Relaxed structures from a DFT study of the aqueous cleavage of the Zn-O bond of Zn(OH)(H2O)2-OIn(OH)2(H2O) (a cluster model of an oxide of In, Ga, Zn or Sn, such as IGZO or ITO) by HCl; 3 further explicit waters, its parts already together

They can include metastable forms and fragments. Learned potentials proposed many of the starting structures.

The reactants' complex (1 Cl, 16 H, 1 In, 10 O and 1 Zn atoms, singlet), relaxed in B3LYP-D4 in a continuum of water:
29
pbc="F F F"
O -1.693 3.105 2.133
In -0.444 2.048 0.899
O 1.59 2.04 1.288
O -0.689 2.488 -1.137
O -1.053 0.02 0.771
Zn -0.694 -0.92 -0.909
O -1.603 0.332 -2.214
O 1.275 -0.805 -1.3
O -1.38 -2.78 -1.038
Cl 0.194 -1.792 3.009
O 1.561 1.64 -2.36
O -1.057 -4.009 1.232
O 2.392 -0.514 1.085
H -1.162 3.587 2.786
H 1.77 2.443 2.151
H -1.312 0.246 -3.136
H -1.085 3.36 -1.29
H -1.329 1.263 -1.903
H 1.453 0.081 -1.73
H -0.712 -0.5 1.537
H -1.27 -3.3 -0.174
H -0.985 -3.317 -1.743
H 2.147 0.447 1.206
H 0.775 2.072 -1.93
H 2.334 2.1 -2.002
H -0.668 -3.332 1.842
H -1.903 -4.259 1.637
H 1.793 -0.988 1.703
H 1.753 -0.758 -0.414

The products' complex (1 Cl, 16 H, 1 In, 10 O and 1 Zn atoms, singlet), relaxed in B3LYP-D4 in a continuum of water:
29
pbc="F F F"
O -0.044 0.891 -1.445
In 1.721 -0.224 -1.259
O 2.429 -0.545 -3.165
O 3.021 0.641 0.11
O 1.078 -1.945 -0.245
Zn -2.01 -0.58 1.376
O -2.283 1.376 1.861
O -2.057 -0.579 -0.639
O -0.095 -0.915 1.865
Cl -3.501 -1.958 2.318
O 1.348 1.32 2.101
O -1.117 -2.997 -1.318
O -0.484 2.663 0.461
H -0.151 1.219 -2.351
H 3.36 -0.816 -3.121
H 0.428 -0.071 2.012
H 0.753 1.954 1.648
H -1.668 1.965 1.325
H -1.316 0.01 -0.994
H -1.83 -1.49 -0.971
H -0.23 -2.697 -0.968
H 3.488 1.39 -0.289
H -3.185 1.698 1.707
H 0.377 -1.378 1.102
H 2.034 1.113 1.406
H -0.985 -3.145 -2.266
H 1.822 -2.537 -0.056
H -0.596 3.565 0.128
H -0.306 2.073 -0.332

An intermediate (1 Cl, 16 H, 1 In, 10 O and 1 Zn atoms, singlet), relaxed in B3LYP-D4 in a continuum of water:
29
pbc="F F F"
O 2.715 1.352 1.141
In 1.446 -0.236 0.786
O 1.295 -0.435 -1.286
O 1.491 -2.011 1.827
O -0.498 0.515 1.258
Zn -1.945 0.303 -0.107
O -0.932 0.924 -1.752
O -2.05 -1.706 -0.352
O -0.336 3.506 -1.361
Cl -3.891 1.33 0.291
O -0.204 -2.471 -2.133
O -1.051 -2.86 1.837
O 0.56 3.126 1.187
H 3.16 1.247 1.996
H 2.12 -0.189 -1.732
H 2.124 -2.625 1.422
H -0.445 -2.304 -3.056
H -0.721 1.898 -1.676
H -1.72 -2.168 0.472
H -0.787 0.215 2.133
H -1.077 -3.828 1.826
H 0.065 3.448 -0.454
H -0.043 0.461 -1.715
H -1.429 -2.011 -1.073
H 0.437 -1.746 -1.892
H -0.081 -2.617 1.838
H 1.45 2.696 1.187
H -0.026 2.349 1.322
H 0.371 3.839 -1.935
